Relaxed surfaces of La6Rh3Ir (P21/m)

Miller indices refer to the conventional cell with roughly a = 11.9 Å, b = 4.1 Å, c = 12.2 Å, beta = 111.0°. A slab's termination, or an adsorbate's site, needn't be the most stable one. Unless it was free, the lattice is the bulk crystal's, which may come from another functional.

A (10-2) slab (4 Ir, 24 La and 12 Rh atoms), relaxed in r2SCAN+rVV10 with the first 18 atoms held:
40
Lattice="4.1379 0 0 0 22.9974 0 0 0 26.2383" pbc="T T F"
Rh 3.103 12.021 10.888
La 3.103 9.161 11.236
La 1.034 21.044 11.451
La 3.103 1.279 11.595
Rh 1.034 7.343 11.574
La 3.103 5.243 11.665
La 3.103 17.255 11.763
La 1.034 13.465 12.003
Ir 1.034 3.02 12.574
Ir 3.103 21.81 13.664
La 3.103 11.365 14.235
La 1.034 7.574 14.476
La 1.034 0.554 14.644
La 1.034 19.587 14.573
Rh 3.103 17.486 14.664
La 3.103 3.785 14.787
La 1.034 15.668 15.003
Rh 1.034 12.808 15.351
La 3.103 22.088 8.346
Ir 3.103 9.223 8.492
La 1.034 7.154 8.628
La 1.034 18.32 8.649
La 1.034 11.099 8.716
Rh 3.103 4.95 8.919
La 1.034 3.205 9.063
La 3.103 14.528 9.067
Rh 1.034 0.345 9.67
Rh 3.103 19.624 9.906
Rh 1.034 15.861 10.285
Rh 3.103 8.969 15.953
Rh 1.034 5.205 16.332
Rh 3.103 1.487 16.568
La 1.034 10.302 17.171
La 3.103 21.624 17.176
Rh 1.034 19.879 17.32
La 3.103 13.73 17.523
La 3.103 6.51 17.59
La 3.103 17.676 17.61
Ir 1.034 15.607 17.746
La 1.034 2.742 17.892

A (10-1) slab (4 Ir, 24 La and 12 Rh atoms), relaxed in r2SCAN+rVV10:
40
Lattice="4.1379 0 0 0 13.7214 0 0 0 34.5922" pbc="T T F"
La 1.034 3.211 7.607
La 3.103 6.496 8.873
La 3.103 13.4 8.873
Rh 1.034 1.503 9.682
Ir 1.034 4.739 9.887
La 1.034 10.018 10.589
Rh 1.034 7.232 10.758
La 3.103 3.093 10.963
Rh 3.103 11.856 11.191
La 1.034 0.006 12.106
La 3.103 6.842 12.64
Rh 1.034 8.72 13.314
Ir 3.103 1.652 13.947
La 3.103 10.535 13.909
La 1.034 3.607 14.116
Rh 3.103 5.325 15.429
La 1.034 0.083 15.58
La 1.034 7.09 15.821
Rh 3.103 11.907 16.456
La 3.103 2.916 17.167
La 1.034 10.355 17.425
Rh 1.034 1.364 18.136
La 3.103 6.181 18.772
La 3.103 13.188 19.012
Rh 1.034 7.946 19.163
La 3.103 9.664 20.476
Ir 1.034 11.619 20.645
La 1.034 2.736 20.683
Rh 3.103 4.551 21.278
La 1.034 6.429 21.952
La 3.103 13.265 22.486
Rh 1.034 1.414 23.401
La 1.034 10.177 23.629
Rh 3.103 6.039 23.835
La 3.103 3.253 24.003
Ir 3.103 8.532 24.705
Rh 3.103 11.768 24.91
La 1.034 6.775 25.719
La 1.034 13.593 25.719
La 3.103 10.06 26.985

A (10-3) slab (6 Ir, 36 La and 18 Rh atoms), relaxed in r2SCAN+rVV10 with the first 22 atoms held:
60
Lattice="4.1379 0 0 0 34.0847 0 0 0 27.1407" pbc="T T F"
La 1.034 8.589 11.435
La 3.103 25.098 11.763
La 3.103 11.748 12.13
La 1.034 28.884 12.105
La 3.103 32.66 12.519
La 3.103 15.641 12.88
La 3.103 19.575 13.128
Rh 1.034 17.726 13.15
Rh 3.103 22.453 13.276
Ir 1.034 13.296 13.394
Rh 1.034 26.279 13.47
Ir 3.103 8.963 13.746
Rh 3.103 30.065 13.67
Rh 1.034 33.891 13.865
La 1.034 2.684 14.012
Rh 3.103 4.533 13.99
La 1.034 6.618 14.261
La 1.034 23.684 14.622
La 1.034 10.511 15.01
La 3.103 27.459 15.035
La 1.034 31.246 15.378
La 3.103 13.67 15.706
La 3.101 2.254 8.031
La 1.035 6.22 8.267
La 3.101 23.105 8.399
La 3.103 10.091 8.575
La 0.85 27.294 8.845
La 1.069 31.508 9.102
Rh 1.034 3.461 9.41
Rh 3.074 33.431 9.648
Rh 3.103 7.353 9.697
Ir 1.029 24.37 9.703
Rh 3.31 28.932 9.727
La 1.034 14.143 9.991
Rh 1.034 11.139 10.063
La 1.033 18.234 10.071
Rh 3.101 15.889 10.161
Ir 3.101 20.24 10.207
La 1.033 0.897 10.754
La 3.105 4.716 11.133
La 1.03 21.866 11.218
La 3.108 0.393 15.923
La 1.033 17.543 16.008
La 3.105 21.362 16.387
Ir 1.036 2.019 16.934
Rh 1.037 6.37 16.979
La 3.105 4.026 17.069
La 3.104 8.116 17.149
Rh 3.104 11.12 17.077
Rh 1.034 14.906 17.444
Rh 0.828 27.412 17.414
Ir 3.109 31.974 17.437
Rh 1.064 22.912 17.492
Rh 3.103 18.798 17.731
La 3.069 24.836 18.039
La 3.288 29.049 18.296
La 1.035 12.168 18.566
La 1.037 33.239 18.741
La 3.103 16.039 18.874
La 1.037 20.005 19.109

A (20-3) slab (6 Ir, 36 La and 18 Rh atoms), relaxed in r2SCAN+rVV10 with the first 25 atoms held:
60
Lattice="4.1379 0 0 0 35.8911 0 0 0 29.0787" pbc="T T F"
Ir 1.034 3.843 12.29
La 3.103 12.346 12.57
La 1.034 16.717 12.626
Rh 3.103 25.65 12.904
La 3.103 30.956 12.916
La 1.034 8.646 13.424
Rh 1.034 13.952 13.435
La 3.103 22.884 13.714
La 1.034 27.256 13.77
Ir 3.103 35.759 14.05
La 3.103 4.958 14.349
Rh 1.034 21.146 14.344
Rh 3.103 10.276 14.512
La 1.034 1.746 14.733
La 3.103 19.088 14.775
La 1.034 33.714 15.309
La 3.103 15.165 15.351
Rh 1.034 6.635 15.572
La 1.034 11.953 15.735
Rh 3.103 31.657 15.74
Ir 1.034 17.043 16.034
La 3.103 25.547 16.314
La 1.034 29.918 16.371
Rh 3.103 2.959 16.649
La 3.103 8.266 16.66
La 1.034 6.722 7.792
Rh 3.103 4.903 8.173
La 1.034 3.059 8.531
La 3.103 35.05 8.754
La 1.034 31.451 9.669
Rh 1.034 0.652 9.86
La 3.103 9.432 9.983
Rh 1.034 7.793 10.496
La 3.103 27.809 10.708
Rh 3.103 32.961 10.699
La 3.103 5.659 10.889
La 1.034 24.387 10.909
Ir 3.103 22.501 10.997
La 1.034 20.487 11.431
La 3.103 1.952 11.629
Rh 1.034 29.323 11.697
La 1.034 34.623 12.004
Rh 3.103 18.398 12.131
La 1.034 21.705 17.052
Ir 3.103 13.191 17.332
Rh 1.034 27.04 17.537
La 3.103 0.26 17.58
La 1.034 4.5 17.58
Rh 1.034 34.434 17.966
La 3.103 18.003 18.054
Rh 3.103 23.334 18.255
La 1.034 14.662 18.548
La 3.103 32.293 18.614
Ir 1.034 30.264 19.065
Rh 1.034 19.768 19.284
La 1.034 24.825 19.34
La 3.103 28.365 19.254
Rh 3.103 16.206 20.14
La 3.103 21.241 20.318
La 1.034 17.629 21.201

A (013) slab (8 Ir, 48 La and 24 Rh atoms), relaxed in r2SCAN+rVV10 with the first 38 atoms held:
80
Lattice="12.0889 0 0 -4.046 16.664 0 0 0 26.5215" pbc="T T F"
Rh 3.693 7.932 11.264
Rh -0.734 5.283 11.407
La 10.63 2.625 11.54
Ir 0.082 11.004 11.593
La 6.105 13.744 11.551
La 7.196 0.002 11.712
Rh 7.802 2.787 11.721
La -0.969 8.329 11.707
La 8.361 5.662 11.83
La -0.318 14.085 11.931
Rh 4.287 0.296 12.04
La 4.893 3.081 12.049
La 9.012 11.417 12.054
La 1.459 0.457 12.221
La 1.938 6.002 12.21
Ir 7.961 8.742 12.168
Rh -3.312 14.463 12.354
Rh 4.35 11.814 12.497
La 2.467 9.649 13.181
La 5.576 7.015 13.341
Rh 3.693 4.85 14.024
Rh 11.355 2.201 14.168
La 6.105 10.662 14.312
La 6.584 16.207 14.301
Ir 0.082 7.922 14.353
La -0.969 5.247 14.467
La 3.15 13.583 14.473
Rh 3.756 16.368 14.481
La 8.361 2.579 14.59
La -0.318 11.002 14.692
La 9.012 8.335 14.815
Rh 0.241 13.877 14.801
La 0.847 16.662 14.809
Ir 7.961 5.66 14.929
La 1.938 2.92 14.97
La -2.587 14.039 14.981
Rh 8.777 11.381 15.114
Rh 4.35 8.732 15.258
La 5.786 12.619 7.904
Rh 3.688 11.038 8.547
La 10.594 5.878 8.781
La 10.083 0.244 8.855
La 7.209 3.297 9.004
Rh -1.038 8.575 8.954
La -0.986 11.498 8.971
Rh 7.725 5.958 9.159
La 8.319 8.835 9.171
Ir -0.287 14.164 9.192
La 3.954 0.379 9.256
La 1.545 3.356 9.302
La 4.876 6.127 9.337
Rh 4.304 3.452 9.367
La 1.84 9.071 9.417
La -3.045 14.562 9.377
Rh 4.647 15.052 9.445
Rh 0.727 0.971 9.62
Ir 7.795 11.885 9.581
La 2.531 12.77 10.114
La 5.466 10.082 10.636
La 2.577 6.582 15.886
La 5.512 3.894 16.408
Ir 0.248 4.779 16.941
Rh 7.316 15.693 16.901
Rh 3.396 1.612 17.077
La 11.088 2.102 17.144
La 6.203 7.593 17.105
La 3.167 10.537 17.184
Rh 3.739 13.212 17.155
La 6.498 13.308 17.219
Ir 8.33 2.5 17.33
La 4.089 16.285 17.265
La -0.276 7.829 17.35
Rh 0.317 10.706 17.363
La 0.834 13.367 17.518
La 9.029 5.166 17.551
Rh 9.081 8.089 17.567
La -2.551 10.786 17.741
La -2.04 16.42 17.666
Rh 4.355 5.626 17.974
La 2.256 4.045 18.618

A (20-1) slab (4 Ir, 24 La and 12 Rh atoms), relaxed in r2SCAN+rVV10 with the first 18 atoms held:
40
Lattice="4.1379 0 0 0 22.5905 0 0 0 25.5417" pbc="T T F"
La 1.034 2.009 10.971
La 1.034 6.067 11.039
Rh 3.103 22.533 11.167
La 1.034 10.022 11.252
La 1.034 13.739 11.434
La 1.034 20.59 11.434
La 3.103 16.939 11.471
Rh 3.103 8.246 11.669
Ir 3.103 4.209 11.773
Ir 1.034 16.243 13.769
Rh 1.034 12.206 13.873
La 1.034 3.513 14.071
La 3.103 6.712 14.108
La 3.103 22.452 14.108
La 3.103 10.43 14.29
Rh 1.034 20.509 14.374
La 3.103 14.384 14.503
La 3.103 18.443 14.571
Rh 1.034 2.15 8.219
La 3.103 12.109 8.201
La 1.034 15.751 8.222
La 3.103 0.389 8.29
Ir 1.034 6.22 8.274
La 3.103 19.217 8.327
La 3.103 4.305 8.425
La 3.103 8.215 8.458
Rh 1.034 10.435 8.482
Rh 3.103 14.598 9.698
Rh 1.034 18.177 9.731
Rh 3.103 2.274 15.811
Rh 1.034 5.853 15.844
Rh 3.103 10.016 17.06
La 1.034 12.236 17.084
La 1.034 16.146 17.117
La 1.034 1.234 17.214
La 3.103 4.701 17.32
La 1.034 8.343 17.34
Ir 3.103 14.232 17.268
Rh 3.103 18.302 17.323
La 1.034 20.062 17.252

A (211) slab (8 Ir, 48 La and 24 Rh atoms), relaxed in r2SCAN+rVV10 with the first 31 atoms held:
80
Lattice="12.5332 0 0 1.1703 14.6035 0 0 0 27.3273" pbc="T T F"
La 3.004 6.302 11.806
La 9.83 13.526 11.857
Ir 6.809 1.113 12.073
Rh 0.862 8.148 12.169
La 6.649 4.273 12.266
Rh 5.743 7.076 12.412
La 9.96 2.397 12.453
La 11.12 9.965 12.496
La 3.95 2.184 12.74
Rh 9.327 5.073 12.824
La 5.11 9.752 12.783
La 8.421 7.876 12.97
Rh 1.674 4.001 13.067
Ir 8.261 11.036 13.163
La 12.066 5.847 13.431
La 6.41 13.227 13.379
La 13.158 12.853 13.897
Rh 3.65 14.426 13.987
Rh 10.053 0.177 14.288
La 0.546 1.75 14.378
La 1.638 8.757 14.844
La 7.294 1.377 14.896
Ir 5.442 3.567 15.111
Rh 12.029 10.602 15.208
La 5.282 6.727 15.304
La 8.594 4.851 15.491
Rh 4.377 9.531 15.45
La 9.754 12.42 15.534
La 2.584 4.638 15.779
La 3.744 12.207 15.822
Rh 7.96 7.527 15.862
La 3.117 7.891 8.09
La 4.131 11.561 8.312
Rh 1.344 9.887 8.466
La 11.114 10.941 8.832
La 4.312 3.834 8.915
Rh 2.174 5.678 9.232
Ir 9.581 13.345 9.184
La 12.327 14.385 9.242
La 8.064 1.848 9.277
Rh 6.965 4.56 9.484
La 6.624 7.312 9.649
La 12.379 7.596 9.66
Rh 10.601 2.464 9.811
Rh 4.891 9.387 9.78
La 6.494 14.497 9.858
Rh 3.13 1.643 9.974
La 9.624 5.296 9.982
Ir 9.653 8.639 10.236
La 7.792 10.796 10.335
La 0.852 3.327 10.36
Rh 5.063 12.13 10.734
La 2.048 10.397 10.949
Rh 12.517 12.342 11.153
La 3.018 13.993 11.293
La 7.079 10.3 15.972
Rh 12.715 6.331 16.137
Ir 6.941 13.504 16.204
La 3.862 1.118 16.315
La 10.677 8.357 16.336
La 10.652 0.678 16.927
Rh 1.01 2.292 17.265
Rh 8.538 2.556 17.315
La 11.599 4.091 17.621
La 5.919 3.872 17.843
La 12.839 11.204 17.87
Ir 3.772 5.862 18.041
Rh 10.688 13.072 18.172
La 4.294 9.092 18.299
La 7.337 0.418 18.478
La 1.127 7.107 18.494
Rh 3.201 12.068 18.48
La 7.946 7.556 18.672
Rh 6.845 9.988 18.772
La 5.823 12.792 18.85
Ir 4.241 1.324 18.947
La 2.578 14.6 18.933
Rh 10.933 8.908 18.956
La 2.686 3.585 19.37
La 9.502 10.908 19.437

A (31-1) slab (8 Ir, 48 La and 24 Rh atoms), relaxed in r2SCAN+rVV10 with the first 36 atoms held:
80
Lattice="12.5332 0 0 -4.5321 15.3697 0 0 0 28.9986" pbc="T T F"
La -0.524 5.975 12.386
Ir 1.876 14.476 12.399
Rh 5.644 12.389 12.518
La 5.999 5.658 12.553
Rh 0.209 8.645 12.571
La 2.595 3.974 12.733
La 0.669 11.557 12.665
La 9.343 3.405 13.024
La 5.923 1.856 13.088
La 0.137 1.288 13.379
La -2.469 9.075 13.447
Rh -2.009 11.987 13.54
Rh 5.089 8.242 13.594
La 4.734 14.973 13.559
Ir 8.858 6.156 13.712
La -1.276 14.657 13.726
Rh -0.431 3.824 14.301
La 7.785 12.469 14.397
La 4.314 10.794 14.601
Rh 4.529 4.068 14.697
Ir 7.774 1.737 15.286
La 0.842 8.606 15.273
La 7.365 8.289 15.44
Rh 7.01 15.02 15.405
Rh 1.575 11.276 15.458
La 3.961 6.605 15.62
La 2.036 14.188 15.552
La 10.709 6.036 15.91
La 7.289 4.487 15.975
La 1.503 3.919 16.266
La -1.103 11.706 16.334
La 10.633 2.235 16.446
Rh -0.642 14.618 16.427
Rh 6.456 10.873 16.481
La 4.623 1.918 16.613
Ir -2.309 8.786 16.599
Rh 0.702 3.225 8.037
La 1.558 5.512 8.937
La 10.82 3.561 9.208
La 4.944 3.425 9.679
La 1.325 1.45 9.772
Rh -1.169 6.163 9.764
La -0.59 9.029 9.868
Ir 0.324 11.783 10.001
La 8.099 0.957 10.247
La 0.07 14.554 10.247
La 8.74 6.5 10.61
La 6.865 14.1 10.642
Rh 3.661 5.69 10.657
Rh 9.1 9.29 10.805
La -2.55 11.96 10.765
La 3.285 12.534 10.768
Ir 7.39 3.527 10.948
Rh 10.603 1.246 11.327
Rh -3.034 14.557 11.489
Rh 3.352 1.518 11.559
La 6.566 9.785 11.588
La 2.916 8.108 11.759
La -3.35 15.155 17.24
Rh 0.746 6.375 17.44
La 5.534 13.477 17.41
Rh 2.6 8.706 17.509
Rh 6.028 6.647 17.672
Ir 9.242 4.366 18.051
La 8.814 10.729 18.231
La 2.116 11.302 18.234
Rh 2.999 13.973 18.193
Rh 0.437 2.203 18.342
La 7.892 1.393 18.388
La 5.235 9.163 18.356
La 8.533 6.935 18.752
La -0.504 8.709 18.751
Ir -0.758 11.48 18.998
La 0.157 14.234 19.13
Rh 5.267 1.73 19.235
La 2.774 6.442 19.227
La -0.845 4.468 19.319
La 5.812 4.332 19.79
La 2.54 2.381 20.061
Rh 3.397 4.668 20.962
